Relaxed structures from a DFT study of a free-standing (001) film of 6 cation layers cut from monoclinic (P21/c) HfO2; at -3% biaxial strain, bare

They can include metastable forms, forms that only their symmetry keeps from distorting, and reference structures, such as a clean host or a free molecule. Many lattices were held, and may come from another functional. Learned potentials proposed many of the starting structures, and made any amorphous part.

A bulk crystal (HfO2), relaxed in r2SCAN+rVV10 with the lattice of the film's plane held:
{"group": "P2_1/c", "cell": {"a": 4.934, "b": 5.027, "c": 5.418, "beta": 98.54}, "sites": [["Hf", "4e", 0.2784, 0.0413, 0.2095], ["O", "4e", 0.065, 0.1821, 0.8606], ["O", "4e", 0.4415, 0.7428, 0.9752]]}

A film (12 Hf and 24 O atoms), relaxed in r2SCAN+rVV10:
36
Lattice="4.9342 0 0 0 5.0274 0 0 0 29.6" pbc="T T F"
O 3.908 1.428 7.019
O 1.232 3.978 7.255
Hf 2.704 0.16 7.941
Hf 0.086 2.639 8.182
O 1.506 1.4 8.813
O 3.503 3.731 9.114
O 3.889 1.194 9.651
O 0.912 3.533 10.033
Hf 2.453 2.325 10.573
Hf 4.658 4.833 10.952
O 1.238 1.035 11.473
O 3.127 3.769 11.905
O 3.59 1.289 12.297
O 0.542 4.011 12.762
Hf 2.09 0.206 13.256
Hf 4.257 2.715 13.655
O 0.867 1.499 14.146
O 2.74 3.79 14.622
O 3.213 1.239 14.978
O 0.153 3.53 15.454
Hf 1.697 2.314 15.945
Hf 3.863 4.824 16.343
O 0.478 1.018 16.837
O 2.364 3.741 17.303
O 2.827 1.261 17.694
O 4.715 3.995 18.127
Hf 1.295 0.197 18.648
Hf 3.499 2.705 19.027
O 0.106 1.496 19.567
O 2.063 3.835 19.948
O 2.45 1.298 20.486
O 4.445 3.629 20.787
Hf 0.932 2.391 21.418
Hf 3.248 4.869 21.659
O 4.72 1.051 22.345
O 2.044 3.601 22.581
